Relaxed crystal structures

SbBr3 (Pnma), relaxed in r2SCAN+rVV10:
{"group": "Pnma", "cell": {"a": 12.475, "b": 9.926, "c": 4.295}, "sites": [["Sb", "4c", 0.2306, 0.25, 0.2226], ["Br", "4c", 0.4047, 0.25, 0.5296], ["Br", "8d", 0.1346, 0.0675, 0.5373]]}

Ca4SbBr5 (Cmmm), relaxed in r2SCAN+rVV10:
{"group": "Cmmm", "cell": {"a": 6.042, "b": 18.051, "c": 5.931}, "sites": [["Sb", "2a", 0, 0, 0], ["Ca", "2b", 0.5, 0, 0], ["Ca", "2d", 0, 0, 0.5], ["Ca", "4i", 0, 0.1674, 0], ["Br", "2c", 0.5, 0, 0.5], ["Br", "4i", 0, 0.3293, 0], ["Br", "4j", 0, 0.1645, 0.5]]}

Ca4SbBr5 (I41/amd), relaxed in r2SCAN+rVV10:
{"group": "I4_1/amd", "origin": 1, "cell": {"a": 5.984, "c": 36.125}, "sites": [["Sb", "4a", 0, 0, 0], ["Br", "4b", 0, 0, 0.5], ["Ca", "8e", 0, 0, 0.0839], ["Br", "8e", 0, 0, 0.1647], ["Ca", "8e", 0, 0, 0.2532], ["Br", "8e", 0, 0, 0.3334]]}

Rb3Sb2Br9 (P-3c1), relaxed in r2SCAN+rVV10:
{"group": "P-3c1", "cell": {"a": 7.865, "c": 18.678}, "sites": [["Rb", "2a", 0, 0, 0.25], ["Rb", "4d", "1/3", "2/3", 0.5867], ["Sb", "4d", "1/3", "2/3", 0.3459], ["Br", "6f", 0.5641, 0, 0.25], ["Br", "12g", 0.1191, 0.342, 0.4222]]}

Mg4SbBr5 (I41/amd), relaxed in r2SCAN+rVV10:
{"group": "I4_1/amd", "origin": 1, "cell": {"a": 5.525, "c": 34.624}, "sites": [["Sb", "4a", 0, 0, 0], ["Br", "4b", 0, 0, 0.5], ["Mg", "8e", 0, 0, 0.0836], ["Br", "8e", 0, 0, 0.16], ["Mg", "8e", 0, 0, 0.2628], ["Br", "8e", 0, 0, 0.3365]]}

Ca4SbBr5 (C2/m), relaxed in r2SCAN+rVV10:
{"group": "C2/m", "cell": {"a": 18.494, "b": 4.331, "c": 8.464, "beta": 106.29}, "sites": [["Ca", "4i", 0.1703, 0, 0.1153], ["Ca", "4i", 0.4952, 0, 0.7477], ["Sb", "2a", 0, 0, 0], ["Br", "2c", 0, 0, 0.5], ["Br", "4i", 0.3285, 0, 0.6555], ["Br", "4i", 0.3317, 0, 0.1381]]}

Ca4SbBr5 (P2/m), relaxed in r2SCAN+rVV10:
{"group": "P2/m", "cell": {"a": 7.492, "b": 4.354, "c": 10.078, "beta": 103.58}, "sites": [["Sb", "1a", 0, 0, 0], ["Br", "1e", 0.5, 0.5, 0], ["Ca", "2m", 0.3769, 0, 0.192], ["Ca", "2n", 0.9058, 0.5, 0.1878], ["Br", "2m", 0.7585, 0, 0.3308], ["Br", "2n", 0.2872, 0.5, 0.3494]]}
